Relaxed structures from a DFT study of these cases:
- solid Al(C8H20N3)H2 (C8H20N3 has SMILES CN(C)CC[N-]CCN(C)C); molecular crystal, 4 formula units per primitive cell
- gaseous Al(C8H20N3)H2 (C8H20N3 has SMILES CN(C)CC[N-]CCN(C)C); 4 formula units per primitive cell

They can include metastable forms, forms that only their symmetry keeps from distorting, and reference structures, such as a clean host or a free molecule. Many lattices were held, and may come from another functional.

The crystal (Al(C8H20N3)H2), relaxed in rev-vdW-DF2 with the lattice free:
{"group": "Pbcn", "cell": {"a": 10.899, "b": 11.584, "c": 9.218}, "sites": [["Al", "4c", 0, 0.1792, 0.25], ["C", "8d", 0.041, 0.2336, 0.9333], ["C", "8d", 0.089, 0.4044, 0.1698], ["C", "8d", 0.1819, 0.3184, 0.1082], ["C", "8d", 0.2061, 0.119, 0.0311], ["H", "8d", 0.0036, 0.1528, 0.6004], ["H", "8d", 0.0301, 0.2976, 0.5405], ["H", "8d", 0.0471, 0.4568, 0.0807], ["H", "8d", 0.0982, 0.2668, 0.8431], ["H", "8d", 0.103, 0.1043, 0.3378], ["H", "8d", 0.1393, 0.4676, 0.2392], ["H", "8d", 0.157, 0.0412, 0.9947], ["H", "8d", 0.2288, 0.3544, 0.445], ["H", "8d", 0.2357, 0.3542, 0.0167], ["H", "8d", 0.2428, 0.4009, 0.6308], ["H", "8d", 0.2466, 0.2927, 0.1944], ["N", "4c", 0, 0.3395, 0.25], ["N", "8d", 0.117, 0.2113, 0.0627]]}

A free molecule (1 Al, 8 C, 22 H and 3 N atoms), relaxed in rev-vdW-DF2:
34
pbc="F F F"
H -2.246 -0.591 -1.897
H -2.871 0.283 -0.484
H -1.343 2.24 -1.473
H -0.431 1.234 -2.617
H -2.918 -1.062 2.408
H -1.384 -0.371 3.054
H -2.187 0.41 1.672
H -1.703 -3.235 2.157
H -0.218 -2.438 2.778
H -0.181 -3.245 1.189
H 3.573 0.896 0.373
H 2.5 2.18 0.988
H 3.432 2.44 -0.533
H 2.757 1.136 -2.559
H 2.964 -0.355 -1.57
H 1.418 -0.056 -2.394
H -2.902 -2.076 0.161
H -1.31 -2.363 -0.615
H 1.185 2.865 -1.773
H 0.544 2.715 -0.105
H 1.452 -1.557 0.197
H 0.796 0.525 1.914
N -0.748 0.344 -0.702
C -2.006 -0.33 -0.841
C -0.52 1.49 -1.532
C -1.969 -0.557 2.144
C -0.804 -2.654 1.873
C 2.882 1.699 0.078
C 2.256 0.425 -1.874
C -1.907 -1.633 -0.044
C 0.763 2.159 -1.031
N -1.172 -1.388 1.223
N 1.759 1.118 -0.671
Al 0.539 -0.248 0.506
